Relaxed surfaces of Y2Rh3AuHg2 (Cmmm)

Miller indices refer to the conventional cell with roughly a = 7.8 Å, b = 8.6 Å, c = 4.3 Å. A slab's termination, or an adsorbate's site, needn't be the most stable one. Unless it was free, the lattice is the bulk crystal's, which may come from another functional.

A (110) slab (6 Au, 12 Hg, 18 Rh and 12 Y atoms), relaxed in r2SCAN+rVV10:
48
Lattice="5.7777 0 0 0 8.7092 0 0 0 32.5346" pbc="T T F"
Au 0.509 2.177 7.759
Hg 2.047 6.532 7.859
Y 4.246 0.135 9.026
Y 4.246 4.22 9.026
Rh 1.517 0.103 9.186
Rh 1.517 4.252 9.186
Hg 0.202 6.532 10.369
Rh 3.166 2.177 10.542
Rh 3.217 6.532 10.481
Hg 0.214 2.177 10.613
Y 1.976 4.388 11.867
Rh 4.817 4.383 11.922
Y 1.976 8.676 11.867
Rh 4.817 8.681 11.922
Au 0.634 2.177 13.431
Hg 3.515 2.177 13.383
Au 0.587 6.532 13.362
Hg 3.493 6.532 13.395
Rh 2.158 -0.001 14.802
Rh 2.158 4.355 14.802
Y 5.005 4.356 14.912
Y 5.005 8.708 14.912
Hg 0.924 6.532 16.248
Hg 0.92 2.177 16.287
Rh 3.811 2.177 16.262
Rh 3.81 6.532 16.272
Y 2.616 0.001 17.622
Y 2.616 4.353 17.622
Rh 5.464 0.001 17.733
Rh 5.464 4.354 17.733
Hg 4.129 2.177 19.14
Au 1.21 6.532 19.103
Au 1.257 2.177 19.172
Hg 4.107 6.532 19.151
Rh 2.804 0.029 20.613
Rh 2.804 4.326 20.613
Y 5.646 0.034 20.668
Y 5.646 4.321 20.668
Hg 1.63 6.532 21.921
Rh 4.455 6.532 21.993
Rh 4.405 2.177 22.054
Hg 1.641 2.177 22.166
Rh 0.327 4.457 23.349
Rh 0.327 8.606 23.349
Y 3.376 4.49 23.509
Y 3.376 8.574 23.509
Hg 5.575 2.177 24.675
Au 1.334 6.532 24.776

A (110) slab (3 Au, 6 Hg, 9 Rh and 6 Y atoms), relaxed in r2SCAN+rVV10 with the first 11 atoms held:
24
Lattice="4.3546 0 0 0 5.7777 0 0 0 31.1486" pbc="T T F"
Rh 0 4.85 12.009
Au 2.177 0.615 13.395
Hg 2.177 3.503 13.395
Rh 0 2.157 14.781
Y 0 5.011 14.932
Hg 2.177 0.922 16.267
Rh 2.177 3.811 16.267
Y 0 2.611 17.603
Rh 0 5.465 17.754
Au 2.177 1.229 19.14
Hg 2.177 4.118 19.14
Au 2.177 5.625 7.596
Hg 2.177 2.667 7.652
Rh 0 1.517 9.074
Y 0 4.334 9.106
Hg 2.177 0.273 10.519
Rh 2.177 3.191 10.559
Y 0 1.988 11.848
Rh 0 2.774 20.539
Y 0 5.649 20.633
Rh 2.177 4.4 22.005
Hg 2.177 1.546 22.161
Rh 0 0.198 23.201
Y 0 3.32 23.334

A (221) slab (5 Au, 10 Hg, 15 Rh and 10 Y atoms), relaxed in r2SCAN+rVV10:
40
Lattice="5.7777 0 0 0.6146 10.4333 0 0 0 25.0592" pbc="T T F"
Hg 0.302 3.404 7.546
Y 4.359 0.87 7.627
Y 2.014 5.892 7.748
Hg 3.544 8.572 7.674
Au 0.647 8.716 7.71
Rh 1.525 0.748 7.918
Rh 3.184 3.412 7.876
Rh 4.793 5.99 7.853
Au 5.787 1.835 10.109
Y 4.439 4.458 10.052
Rh 3.183 7.011 10.129
Hg 6.106 7.044 10.106
Rh 4.853 9.713 10.079
Hg 2.897 1.819 10.172
Rh 1.562 4.416 10.185
Y 2.011 9.576 10.176
Y 4.403 8.115 12.429
Rh 2.582 0.236 12.53
Hg 5.47 0.236 12.53
Rh 4.234 2.864 12.516
Hg 2.889 5.452 12.53
Au 5.778 5.452 12.53
Rh 1.543 8.041 12.543
Y 1.375 2.79 12.63
Y 3.767 1.329 14.883
Rh 2.595 3.894 14.93
Rh 4.215 6.489 14.874
Hg 2.881 9.086 14.887
Rh 0.925 1.192 14.98
Hg 5.45 3.861 14.954
Y 1.339 6.447 15.007
Au 5.769 9.07 14.95
Rh 4.252 10.157 17.141
Rh 0.985 4.915 17.207
Rh 2.594 7.493 17.183
Au 5.13 2.189 17.349
Y 3.763 5.013 17.311
Hg 2.234 2.333 17.385
Y 1.419 10.035 17.432
Hg 5.476 7.501 17.513

A (001) slab (3 Au, 6 Hg, 9 Rh and 6 Y atoms), relaxed in r2SCAN+rVV10 with the first 8 atoms held:
24
Lattice="5.7777 0 0 -0.6146 5.7449 0 0 0 26.1865" pbc="T T F"
Au 0 0 12.005
Hg 2.889 0 12.005
Hg -0.307 2.872 12.005
Rh 2.582 2.872 12.005
Rh 4.235 1.386 14.182
Y 1.381 1.537 14.182
Y 3.782 4.208 14.182
Rh 0.928 4.359 14.182
Hg 2.889 0 7.512
Hg -0.307 2.872 7.512
Rh 2.582 2.872 7.744
Au 0 0 7.783
Y 1.401 1.559 9.777
Y 3.762 4.186 9.777
Rh 4.239 1.383 9.854
Rh 0.924 4.362 9.854
Au 0 0 16.346
Hg 2.889 0 16.325
Hg -0.307 2.872 16.325
Rh 2.582 2.872 16.447
Rh 4.205 1.413 18.313
Rh 0.958 4.331 18.313
Y 1.345 1.497 18.681
Y 3.818 4.248 18.681

A (010) slab (3 Au, 6 Hg, 9 Rh and 6 Y atoms), relaxed in r2SCAN+rVV10 with the first 8 atoms held:
24
Lattice="4.3546 0 0 0 7.724 0 0 0 26.1182" pbc="T T F"
Rh 0 3.862 11.947
Hg 2.177 1.931 12.022
Hg 2.177 5.793 12.022
Rh 0 0 12.097
Au 2.177 0 14.171
Y 0 2.066 14.171
Rh 2.177 3.862 14.171
Y 0 5.658 14.171
Hg 2.177 1.867 7.551
Hg 2.177 5.857 7.551
Rh 0 0 7.805
Rh 0 3.862 7.951
Y 0 1.797 9.815
Au 2.177 3.862 9.826
Y 0 5.927 9.815
Rh 2.177 0 9.925
Rh 0 0 16.298
Hg 2.177 1.966 16.301
Hg 2.177 5.758 16.301
Rh 0 3.862 16.435
Rh 2.177 0 18.241
Y 0 1.813 18.535
Au 2.177 3.862 18.469
Y 0 5.911 18.535
